Relaxed point defects in La5Y3O12 (I213)

Each is one defect in a periodic cell, named by the atoms that it adds and removes. Nearby atoms may have rearranged, and its site needn't be the most stable one. Unless it was free, the lattice is the bulk crystal's, which may come from another functional.

One O vacancy (La20O47Y12, charge +2), loosely relaxed in r2SCAN:
79
Lattice="0 0 -11.0703 0 11.0703 0 11.0703 0 0" pbc="T T T"
La 5.537 2.754 -10.75
Y 11.067 8.301 -10.748
O 1.609 6.841 -10
O 9.464 9.744 -10.005
O 6.599 7.143 -9.76
O 4.488 9.405 -9.814
O 9.757 1.634 -9.726
O 1.332 3.882 -9.698
O 7.148 4.18 -9.749
O 6.876 1.036 -9.494
O 3.959 1.315 -9.506
O 4.196 4.468 -9.469
O 9.738 6.838 -9.443
O 1.356 9.753 -9.444
Y 5.311 10.86 -8.498
La 2.862 8.172 -8.428
La 8.221 8.377 -8.41
Y 5.842 5.538 -8.316
La 0.283 5.57 -8.291
La 10.768 11.066 -8.315
La 8.197 2.638 -8.193
La 2.786 2.98 -8.232
O 1.382 1.339 -7.166
O 9.711 4.229 -7.166
O 6.885 9.983 -7.162
O 4.217 6.633 -7.144
O 6.418 3.775 -6.879
O 1.315 7.191 -6.878
O 9.771 9.433 -6.874
O 3.958 9.882 -6.923
O 7.155 6.828 -6.842
O 9.479 1.316 -6.607
O 1.613 4.234 -6.587
Y 11.058 2.774 -5.86
La 5.543 8.322 -5.844
La 2.617 0.199 -5.498
La 8.333 5.245 -5.523
Y 2.772 5.899 -5.524
Y 8.327 10.743 -5.536
La 11.045 8.281 -5.221
Y 5.642 2.905 -5.033
O 7.167 1.34 -4.463
O 3.949 4.268 -4.445
O 4.186 1.331 -4.178
O 1.04 1.581 -4.211
O 10.015 3.93 -4.221
O 9.422 6.859 -4.226
O 4.212 7.215 -4.19
O 6.856 9.453 -4.203
O 1.612 9.716 -4.2
O 6.897 4.238 -3.868
O 1.311 6.599 -3.923
O 9.76 10.011 -3.922
La 8.464 2.63 -2.861
La 2.637 2.902 -2.912
La 5.828 -0.001 -2.8
Y 10.744 5.533 -2.758
La 5.214 5.575 -2.738
Y 0.311 11.063 -2.736
La 2.633 8.176 -2.625
La 8.426 8.427 -2.646
O 9.777 1.064 -1.586
O 1.326 4.461 -1.611
O 6.884 6.854 -1.64
O 4.172 9.785 -1.645
O 6.836 1.632 -1.361
O 1.676 1.357 -1.316
O 4.214 3.87 -1.348
O 9.453 4.182 -1.307
O 10.014 7.143 -1.319
O 1.078 9.488 -1.29
O 3.93 6.841 -1.067
O 7.129 9.766 -1.095
Y 5.558 8.283 -0.37
La 0.003 2.761 -0.301
Y 8.313 0.311 -0.016
Y 2.774 5.209 -0.018
La 8.302 5.827 -0.005
La 2.747 10.78 -0.004

One O vacancy (La20O47Y12), loosely relaxed in r2SCAN:
79
Lattice="0 0 -11.0703 0 11.0703 0 11.0703 0 0" pbc="T T T"
Y 8.313 0.343 -11.067
La 8.308 5.823 -11.056
La 5.528 2.759 -10.775
Y 0.006 8.304 -10.734
O 1.606 6.844 -10.024
O 9.467 9.759 -10.016
O 6.598 7.142 -9.757
O 4.479 9.459 -9.76
O 3.894 1.337 -9.739
O 9.753 1.647 -9.728
O 1.327 3.897 -9.732
O 7.166 4.185 -9.748
O 4.225 4.475 -9.478
O 6.852 1.047 -9.447
O 9.724 6.864 -9.419
O 1.342 9.744 -9.436
La 2.883 8.169 -8.445
La 8.175 8.433 -8.425
La 10.78 0.009 -8.319
La 0.302 5.531 -8.309
Y 5.868 5.528 -8.312
Y 5.2 11.066 -8.299
La 8.177 2.662 -8.184
La 2.898 2.895 -8.18
O 1.346 1.325 -7.18
O 9.717 4.231 -7.17
O 4.207 6.574 -7.155
O 6.835 9.999 -7.08
O 7.154 6.879 -6.874
O 1.305 7.17 -6.885
O 9.76 9.461 -6.892
O 3.875 9.715 -6.879
O 4.476 1.598 -6.848
O 6.593 3.929 -6.846
O 9.468 1.33 -6.596
O 1.597 4.219 -6.602
Y 0.007 2.782 -5.866
La 5.479 8.265 -5.9
Y 8.34 10.793 -5.572
La 2.762 0.298 -5.542
La 8.292 5.252 -5.521
Y 2.752 5.857 -5.535
Y 5.54 2.756 -5.203
La 11.053 8.298 -5.235
O 7.136 1.281 -4.456
O 3.932 4.214 -4.485
O 1.055 1.608 -4.225
O 10.016 3.937 -4.228
O 9.446 6.883 -4.186
O 4.181 7.146 -4.238
O 1.605 9.729 -4.229
O 4.182 1.32 -3.915
O 6.884 4.202 -3.903
O 1.306 6.598 -3.931
O 9.693 10.012 -3.925
La 8.44 2.633 -2.9
La 2.66 2.891 -2.89
Y 0.327 0.001 -2.768
Y 10.745 5.528 -2.769
La 5.253 5.56 -2.791
La 5.763 0.077 -2.67
La 2.66 8.191 -2.673
La 8.478 8.417 -2.568
O 9.772 1.054 -1.603
O 1.321 4.472 -1.61
O 6.908 6.843 -1.604
O 4.189 9.762 -1.624
O 4.235 3.916 -1.358
O 1.633 1.336 -1.328
O 6.916 1.679 -1.313
O 9.443 4.185 -1.324
O 10.016 7.125 -1.294
O 1.054 9.459 -1.322
O 3.935 6.857 -1.08
O 7.136 9.771 -1.066
La 0.009 2.77 -0.311
Y 5.542 8.302 -0.339
Y 2.777 5.206 -0.016
La 2.766 10.771 0

One O vacancy (La20O47Y12, charge +1, atomic moments summing to 0.3 μB), relaxed in r2SCAN:
79
Lattice="0 0 -11.0703 0 11.0703 0 11.0703 0 0" pbc="T T T"
La 8.295 5.826 -11.064
La 5.515 2.772 -10.76
Y 0.003 8.305 -10.734
O 1.599 6.845 -10.027
O 9.45 9.755 -10.032
O 7.162 4.194 -9.754
O 6.601 7.147 -9.767
O 4.483 9.463 -9.766
O 3.896 1.336 -9.746
O 9.744 1.643 -9.746
O 1.321 3.895 -9.735
O 4.22 4.485 -9.468
O 1.343 9.747 -9.455
O 6.851 1.043 -9.448
O 9.717 6.86 -9.432
La 2.879 8.175 -8.457
La 8.179 8.429 -8.43
La 10.79 0.016 -8.347
La 0.302 5.533 -8.314
Y 5.871 5.531 -8.316
Y 5.2 11.068 -8.297
La 8.181 2.668 -8.205
La 2.892 2.892 -8.182
O 1.344 1.324 -7.182
O 9.721 4.229 -7.174
O 4.232 6.61 -7.14
O 6.837 9.994 -7.049
O 6.591 3.922 -6.853
O 7.156 6.883 -6.861
O 1.315 7.17 -6.891
O 9.773 9.47 -6.913
O 3.883 9.707 -6.867
O 4.464 1.589 -6.841
O 9.476 1.34 -6.615
O 1.608 4.228 -6.6
Y 0.014 2.789 -5.875
La 5.469 8.25 -5.913
Y 8.39 10.818 -5.618
La 2.749 0.298 -5.541
La 8.292 5.23 -5.536
Y 2.755 5.865 -5.537
La 11.057 8.29 -5.252
Y 5.53 2.753 -5.209
O 7.118 1.218 -4.454
O 3.936 4.22 -4.489
O 1.047 1.603 -4.234
O 10.007 3.93 -4.232
O 9.413 6.889 -4.199
O 4.222 7.179 -4.209
O 1.592 9.72 -4.23
O 4.182 1.315 -3.891
O 6.879 4.18 -3.913
O 1.305 6.593 -3.942
O 9.666 10.009 -3.942
La 8.434 2.637 -2.899
La 2.638 2.897 -2.903
Y 0.319 0.003 -2.773
La 5.241 5.531 -2.779
Y 10.736 5.521 -2.78
La 5.797 0.075 -2.703
La 2.637 8.182 -2.659
La 8.512 8.398 -2.558
O 6.902 6.864 -1.65
O 4.192 9.763 -1.652
O 9.749 1.054 -1.613
O 1.309 4.479 -1.617
O 4.218 3.897 -1.354
O 1.627 1.336 -1.34
O 6.842 1.65 -1.339
O 9.427 4.186 -1.332
O 10.013 7.137 -1.31
O 1.041 9.459 -1.328
O 3.936 6.851 -1.079
O 7.135 9.768 -1.117
La 0.004 2.771 -0.317
Y 5.536 8.302 -0.348
Y 8.301 0.335 -0.002
Y 2.767 5.204 -0.013
La 2.766 10.771 -0.014

One O vacancy (La20O47Y12, charge -2), loosely relaxed in r2SCAN:
79
Lattice="0 0 -11.0703 0 11.0703 0 11.0703 0 0" pbc="T T T"
La 8.314 5.817 -11.062
La 5.482 2.703 -10.825
Y -0.001 8.32 -10.757
O 1.598 6.853 -10.026
O 9.476 9.767 -10.007
O 7.184 4.179 -9.751
O 6.594 7.145 -9.757
O 4.487 9.459 -9.755
O 3.853 1.329 -9.66
O 9.752 1.646 -9.724
O 1.317 3.903 -9.721
O 4.21 4.474 -9.477
O 6.849 1.025 -9.436
O 9.728 6.881 -9.423
O 1.338 9.75 -9.428
La 2.882 8.19 -8.447
La 8.167 8.442 -8.441
La 10.79 0.014 -8.321
La 0.292 5.54 -8.305
Y 5.872 5.515 -8.337
Y 5.186 11.067 -8.285
La 8.168 2.677 -8.184
La 2.903 2.909 -8.164
O 1.338 1.341 -7.17
O 9.71 4.243 -7.176
O 4.204 6.552 -7.164
O 6.83 9.99 -7.074
O 7.174 6.859 -6.958
O 4.481 1.612 -6.853
O 1.308 7.173 -6.889
O 9.768 9.464 -6.905
O 3.845 9.733 -6.885
O 6.585 3.936 -6.849
O 9.474 1.328 -6.595
O 1.579 4.228 -6.602
La 5.503 8.212 -5.892
Y 0.003 2.794 -5.846
Y 8.321 10.792 -5.568
La 2.759 0.303 -5.541
La 8.251 5.32 -5.478
Y 2.75 5.846 -5.523
Y 5.55 2.758 -5.208
La 11.06 8.297 -5.237
O 7.164 1.314 -4.495
O 3.936 4.209 -4.484
O 4.12 7.177 -4.259
O 1.056 1.603 -4.209
O 10.014 3.938 -4.223
O 9.551 6.855 -4.198
O 1.597 9.732 -4.226
O 4.207 1.3 -3.99
O 6.876 4.171 -3.88
O 1.319 6.59 -3.93
O 9.679 9.998 -3.939
La 8.449 2.625 -2.915
La 2.766 2.816 -2.796
Y 10.773 5.515 -2.77
La 5.286 5.619 -2.839
Y 0.305 11.063 -2.763
La 2.645 8.18 -2.66
La 5.711 0.12 -2.601
La 8.402 8.378 -2.64
O 9.771 1.051 -1.605
O 1.344 4.452 -1.593
O 4.187 9.685 -1.645
O 6.897 6.829 -1.537
O 1.558 1.321 -1.307
O 6.992 1.707 -1.295
O 4.266 3.999 -1.34
O 9.454 4.185 -1.331
O 10.021 7.101 -1.304
O 1.055 9.46 -1.33
O 3.918 6.872 -1.066
O 7.122 9.768 -1.059
La 0.002 2.773 -0.31
Y 5.536 8.296 -0.336
Y 8.316 0.337 -0.005
Y 2.792 5.219 -0.018
La 2.819 10.813 -0.043

One O vacancy (La20O47Y12, charge -1, atomic moments summing to 0.4 μB), loosely relaxed in r2SCAN:
79
Lattice="0 0 -11.0703 0 11.0703 0 11.0703 0 0" pbc="T T T"
La 8.311 5.817 -11.059
La 5.49 2.719 -10.812
Y 0.007 8.321 -10.755
O 1.602 6.857 -10.031
O 9.477 9.768 -10.016
O 7.174 4.183 -9.758
O 6.6 7.147 -9.762
O 4.49 9.463 -9.761
O 3.868 1.334 -9.679
O 9.753 1.652 -9.73
O 1.322 3.908 -9.729
O 4.216 4.478 -9.48
O 6.851 1.034 -9.446
O 9.727 6.877 -9.432
O 1.346 9.755 -9.441
La 2.882 8.188 -8.454
La 8.174 8.442 -8.44
La 10.795 0.019 -8.332
La 0.295 5.54 -8.313
Y 5.872 5.523 -8.335
Y 5.196 11.068 -8.289
La 8.172 2.678 -8.196
La 2.902 2.909 -8.173
O 1.342 1.339 -7.175
O 9.712 4.244 -7.175
O 4.215 6.574 -7.158
O 6.839 9.994 -7.064
O 4.48 1.606 -6.853
O 6.59 3.936 -6.854
O 7.17 6.873 -6.93
O 1.31 7.176 -6.894
O 9.767 9.471 -6.907
O 3.87 9.717 -6.879
O 9.472 1.336 -6.599
O 1.586 4.232 -6.605
Y 0.01 2.796 -5.857
La 5.496 8.225 -5.889
Y 8.347 10.814 -5.585
La 2.763 0.299 -5.545
La 8.265 5.292 -5.503
Y 2.752 5.853 -5.531
Y 5.545 2.758 -5.213
La 11.064 8.302 -5.245
O 7.148 1.289 -4.473
O 3.938 4.214 -4.486
O 4.145 7.171 -4.251
O 1.062 1.611 -4.217
O 10.014 3.945 -4.232
O 9.508 6.874 -4.202
O 1.598 9.733 -4.23
O 4.2 1.308 -3.97
O 6.884 4.18 -3.898
O 1.313 6.597 -3.939
O 9.672 10.004 -3.941
La 8.449 2.63 -2.912
Y 0.313 0.002 -2.77
La 2.738 2.837 -2.823
Y 10.766 5.522 -2.777
La 5.276 5.597 -2.826
La 2.648 8.186 -2.664
La 5.728 0.116 -2.624
La 8.426 8.377 -2.624
O 9.771 1.053 -1.611
O 1.339 4.463 -1.607
O 6.904 6.838 -1.569
O 4.195 9.709 -1.649
O 4.26 3.984 -1.351
O 1.579 1.33 -1.317
O 6.962 1.697 -1.307
O 9.453 4.192 -1.334
O 10.008 7.13 -1.316
O 1.055 9.467 -1.332
O 3.929 6.87 -1.077
O 7.134 9.771 -1.074
La 0.006 2.778 -0.313
Y 5.541 8.301 -0.342
Y 8.317 0.344 -0.007
Y 2.788 5.22 -0.022
La 2.814 10.811 -0.037
